Relaxed surfaces of MnAl7Nb8O31F (Cm)

Miller indices refer to the conventional cell with roughly a = 13.0 Å, b = 7.6 Å, c = 12.2 Å, beta = 107.5°. A slab's termination, or an adsorbate's site, needn't be the most stable one. Unless it was free, the lattice is the bulk crystal's, which may come from another functional.

A (100) slab (14 Al, 2 F, 2 Mn, 16 Nb and 62 O atoms, net moment 9.3 μB), relaxed in r2SCAN with the first 40 atoms held:
96
Lattice="7.5784 0 0 0 12.2293 0 0 0 25.6249" pbc="T T F"
Nb 0 6.431 11.326
Nb 3.789 6.442 11.315
Nb 1.882 0.423 11.36
Nb 5.696 0.423 11.36
O 1.911 5.949 11.538
O 5.667 5.949 11.538
O 3.789 12.194 11.523
O 0 0.012 11.579
Al 1.899 4.005 11.725
Al 5.68 4.005 11.725
Mn 0 10.085 11.68
Al 3.789 10.249 11.715
O 0 4.369 11.949
O 3.789 4.377 11.922
O 3.789 8.294 11.947
O 1.916 2.194 11.993
O 5.662 2.194 11.993
O 0 8.127 12.019
O 1.987 10.586 11.994
O 5.592 10.586 11.994
O 3.789 6.338 13.605
O 1.878 0.255 13.72
O 5.7 0.255 13.72
O 1.901 4.144 13.692
O 5.678 4.144 13.692
O 0 6.316 13.738
O 3.789 10.248 13.713
Al 0 4.485 13.909
Al 3.789 4.484 13.917
O 0 10.21 13.875
Nb 3.789 8.16 13.99
Al 1.87 10.638 13.95
Al 5.708 10.638 13.95
O 0 2.557 14.097
O 3.789 2.552 14.1
O 1.916 8.632 14.098
O 5.662 8.632 14.098
Nb 1.895 2.027 14.301
Nb 5.683 2.027 14.301
Nb 0 8.11 14.306
O 0 8.327 7.218
O 1.898 2.239 7.425
O 5.681 2.239 7.425
O 3.789 8.349 7.431
O 0 12.175 7.38
O 1.897 6.076 7.503
O 5.681 6.076 7.503
O 3.789 12.213 7.533
O 1.908 10.637 7.601
O 5.67 10.637 7.601
O 0 4.526 7.669
O 3.789 4.522 7.681
Al 0 6.494 7.749
Nb 0 10.108 7.697
Al 1.919 0.424 7.775
Al 5.659 0.424 7.775
Al 3.789 6.515 7.753
Nb 3.789 10.111 8.047
Nb 1.895 3.993 8.056
Nb 5.683 3.993 8.056
O 3.789 6.614 9.542
O 0 6.683 9.53
O 1.838 0.477 9.554
O 5.741 0.477 9.554
F 0 9.889 9.587
O 1.884 3.877 9.843
O 5.694 3.877 9.843
O 3.789 10.021 9.839
O 3.789 4.677 15.739
O 0 4.598 15.768
O 2.005 10.765 15.776
O 5.574 10.765 15.776
F 3.789 7.922 15.92
O 1.896 1.901 16.069
O 5.683 1.901 16.069
O 0 7.954 16.071
Nb 3.789 4.469 17.544
Nb 0 4.46 17.558
Nb 1.898 10.714 17.581
Nb 5.68 10.714 17.581
O 0 10.604 17.807
Al 1.911 1.998 17.877
Al 5.667 1.998 17.877
O 1.888 3.955 17.93
O 5.691 3.955 17.93
Al 0 7.989 17.883
O 3.789 10.139 18.048
O 0 2.411 18.105
O 3.789 2.45 18.103
Mn 3.789 8.119 18.117
O 2.008 0.23 18.23
O 5.571 0.23 18.23
O 0 6.205 18.216
O 1.658 8.681 18.174
O 5.92 8.681 18.174
O 3.789 6.141 18.28

A (021) slab (21 Al, 3 F, 3 Mn, 24 Nb and 93 O atoms, net moment 15 μB), relaxed in r2SCAN with the first 48 atoms held:
144
Lattice="12.587 0 0 -2.939 12.699 0 0 0 24.6395" pbc="T T F"
O 0.393 2.595 10.994
O 5.975 5.783 11.025
O -1.089 8.941 11.035
O 4.508 12.138 11.026
O 0.969 5.391 11.307
O 7.864 2.197 11.36
O 6.388 8.575 11.36
O -0.556 11.728 11.482
Al 8.927 0.561 11.577
Al 1.943 3.718 11.615
Al 7.46 6.903 11.577
Al 0.489 10.071 11.569
O 2.979 2.207 11.749
O 8.526 5.419 11.805
O 7.013 11.732 11.789
Nb 3.788 0.612 11.933
Nb 9.239 3.763 11.91
O 1.477 8.549 11.853
Nb 7.773 10.127 11.912
Nb 2.311 6.96 11.956
O 10.336 1.62 12.1
O 3.338 4.836 12.13
O 8.82 8.095 12.095
O 1.878 11.188 12.099
O 5.534 0.944 12.546
O 10.965 4.007 12.474
O 4.078 7.297 12.504
O 9.596 10.502 12.517
Nb 12.08 2.021 12.682
Nb 5.075 5.216 12.69
F -1.472 6.837 12.729
Nb 10.495 8.669 12.667
Nb 3.605 11.566 12.691
O 0.309 0.426 12.823
O 5.866 3.605 12.815
O 4.392 9.953 12.829
Al 6.885 2.078 13.038
Mn -0.193 5.275 13.019
Al 5.418 8.428 13.03
Al -1.511 11.676 13.071
O 7.97 0.446 13.264
O 0.994 3.44 13.261
O 6.504 6.797 13.252
O -0.525 9.948 13.257
O 2.92 0.111 13.626
O 8.376 3.206 13.605
O 1.517 6.436 13.646
O 6.916 9.558 13.574
O 1.645 2.846 7.543
O 7.206 6.018 7.523
O 0.188 9.212 7.483
O 5.73 12.39 7.506
O 0.911 11.931 7.602
O 9.108 2.425 7.787
O 2.139 5.549 7.845
O 2.715 8.654 7.848
O 7.648 8.72 7.806
O 4.145 2.336 7.942
O 9.677 5.495 7.908
O 8.223 11.891 7.972
Al 10.047 0.699 8.119
Al 8.585 7.057 8.13
Al 1.628 10.188 8.126
O 11.465 1.935 8.214
Al 3.082 3.863 8.163
Nb 4.854 0.684 8.338
Nb 10.301 3.851 8.33
O 4.493 5.034 8.299
Nb 3.375 7.031 8.346
O 10.027 8.152 8.273
Nb 8.842 10.195 8.328
O 3.075 11.294 8.444
O -1.95 10.524 8.705
O 6.672 1.09 8.812
O -0.391 4.303 8.842
O 5.183 7.444 8.841
Nb -0.772 8.621 8.921
Nb 0.567 2.51 8.958
Nb 6.263 5.444 8.985
Nb 4.816 11.781 8.993
F 1.084 0.645 9.212
O 7.023 3.799 9.235
O -0.002 6.984 9.196
O 5.616 10.156 9.222
Al 7.936 2.251 9.418
Al 0.992 5.506 9.424
Al 6.493 8.602 9.417
Mn -0.543 11.786 9.35
O 9.159 0.738 9.719
O 2.121 3.851 9.725
O 7.67 7.048 9.727
O 0.724 10.066 9.714
O 4.088 0.407 9.986
O 9.612 3.544 9.99
O 2.627 6.798 9.996
O 8.159 9.864 10.02
O 10.264 8.43 14.548
O 4.758 5.485 14.598
O 3.325 11.796 14.609
O 11.88 2.287 14.721
O 6.679 1.944 14.898
O 5.211 8.284 14.898
O -1.655 11.47 14.923
Al 1.064 3.573 15.039
O -0.193 4.984 15.108
Al 7.915 0.346 15.202
Al 6.39 6.727 15.169
Al -0.534 9.905 15.242
O 0.396 8.347 15.345
O 7.266 5.171 15.382
O 5.949 11.527 15.422
O 1.835 2.048 15.51
Nb 8.03 3.542 15.6
Nb 2.583 0.372 15.724
Nb 1.129 6.709 15.702
O 7.712 7.839 15.716
Nb 6.645 9.837 15.683
O 9.178 1.566 15.779
O 2.258 4.722 15.778
O 0.758 11.069 15.826
O 9.866 4.01 16.038
Nb 9.548 8.231 16.242
Nb 10.903 2.218 16.284
Nb 4.066 5.134 16.277
Nb 2.578 11.485 16.268
O 4.393 0.746 16.383
O 2.891 7.103 16.419
Al 5.799 1.91 16.505
Al 4.299 8.275 16.498
O 8.383 10.097 16.463
Al 11.336 5.159 16.611
O 4.7 3.472 16.655
O -1.683 9.516 16.73
O 3.209 9.821 16.662
O 6.752 0.226 16.797
O 5.25 6.587 16.812
O 10.162 6.582 16.759
Mn 9.876 11.393 16.781
F 11.447 0.552 17.108
O 7.17 2.948 17.116
O 5.676 9.28 17.131
O 0.143 6.221 17.173
O -1.228 12.601 17.229
O -0.798 3.486 17.312

A (20-3) slab (21 Al, 3 F, 3 Mn, 24 Nb and 93 O atoms, net moment 15 μB), relaxed in r2SCAN with the first 60 atoms held:
144
Lattice="7.5784 0 0 -3.7892 19.6968 0 0 0 26.8209" pbc="T T F"
O 3.789 12.609 11.249
O 0 18.715 11.279
O 3.789 18.784 11.252
Al 1.89 5.764 11.379
Al 5.688 5.764 11.379
O 0 12.623 11.43
Al 0 7.994 11.632
Al 3.789 7.986 11.628
O -1.916 14.753 11.622
O 1.916 14.753 11.622
O 1.878 1.192 11.713
O 5.7 1.192 11.713
O 1.888 7.671 11.881
O 5.69 7.671 11.881
O 0 9.79 12.034
Nb 3.789 14.499 12.034
O 3.789 9.78 12.092
Nb 0 14.782 12.184
Nb 0 11.42 12.812
Nb 3.789 11.414 12.799
O 0 16.454 12.845
F 3.789 16.169 13.013
O -1.803 18.643 12.953
O 1.803 18.643 12.953
O 1.873 5.434 13.18
O 5.706 5.434 13.18
Al 0 18.271 13.182
O -1.911 11.466 13.337
O 1.911 11.466 13.337
Mn 3.789 18.184 13.326
Al 1.87 0.816 13.534
Al 5.708 0.816 13.534
O 0 7.545 13.519
O 3.789 7.543 13.514
O 3.789 13.548 13.635
O 0 13.666 13.698
O 3.789 0.465 13.828
O 0 0.606 13.915
O 1.949 2.591 13.998
O 5.63 2.591 13.998
Nb 1.894 7.565 14.082
Nb 5.685 7.565 14.082
Nb 1.907 4.265 14.652
Nb 5.671 4.265 14.652
O 1.887 9.226 14.774
O 5.691 9.226 14.774
O 3.789 11.322 14.949
O 0 11.346 14.966
O 0 4.271 15.138
O 3.789 4.339 15.111
O 0 17.861 15.108
Al -1.899 11.016 15.238
Al 1.899 11.016 15.238
O 3.789 17.875 15.289
O 1.916 0.309 15.481
O 5.662 0.309 15.481
Al 0 13.238 15.487
Al 3.789 13.246 15.491
O 1.911 6.444 15.572
O 5.667 6.444 15.572
O 0 7.513 7.418
O 3.789 7.611 7.486
O 1.882 9.552 7.789
O 5.697 9.552 7.789
O 0 4.753 7.922
O 3.789 4.81 7.906
O 1.896 2.736 7.969
O 5.683 2.736 7.969
Al 0 3.017 8.011
Al 3.789 3.077 8.021
Nb 0 9.289 8.186
Nb 3.789 9.558 8.338
F 0 11.276 8.418
Nb 3.789 6.392 8.828
O 3.789 11.335 8.807
Nb 0 6.299 8.864
O -2.091 13.674 8.996
O 2.091 13.674 8.996
Mn 0 13.075 9.318
Al 3.789 13.078 9.337
O 1.935 0.249 9.389
O 5.644 0.249 9.389
O 1.883 6.307 9.408
O 5.696 6.307 9.408
O 0 2.299 9.627
O 3.789 2.364 9.645
O 0 8.492 9.812
Al -1.903 15.272 9.834
Al 1.903 15.272 9.834
O 3.789 8.526 9.86
O -1.904 17.053 9.88
O 1.904 17.053 9.88
O 0 15.061 10.04
O 3.789 15.099 10.089
Nb 1.895 2.246 10.211
Nb 5.683 2.246 10.211
Nb -1.902 18.714 10.72
Nb 1.902 18.714 10.72
O 1.873 3.969 10.853
O 5.706 3.969 10.853
O 0 6.137 11.024
O 3.789 6.145 11.035
O -1.901 12.874 15.756
O 1.901 12.874 15.756
Nb 3.789 0.103 15.955
O 0 15.056 15.971
O 3.789 15.064 15.951
Nb 0 0.411 16.127
Nb 0 16.735 16.652
Nb 3.789 16.744 16.691
O 1.827 4.165 16.809
O 5.751 4.165 16.809
O 0 2.093 16.909
F 3.789 1.788 16.998
Al 0 3.925 16.955
O -1.892 10.536 17.006
O 1.892 10.536 17.006
O -1.879 16.683 17.232
O 1.879 16.683 17.232
Mn 3.789 3.798 17.299
Al 1.919 6.039 17.365
Al 5.659 6.039 17.365
O 0 12.722 17.404
O 3.789 12.71 17.4
O 0 18.739 17.411
O 3.789 18.939 17.491
O 0 5.577 17.721
O 3.789 5.729 17.759
O 1.85 7.73 17.981
O 5.729 7.73 17.981
Nb -1.897 12.603 18.021
Nb 1.897 12.603 18.021
Nb 1.889 9.462 18.534
Nb 5.689 9.462 18.534
Al -1.893 15.915 18.836
Al 1.893 15.915 18.836
O 0 16.26 18.846
O -1.903 14.202 18.943
O 1.903 14.202 18.943
O 3.789 16.286 18.871
O 3.789 9.415 19.066
O 0 9.454 19.097
O -1.904 11.433 19.383
O 1.904 11.433 19.383
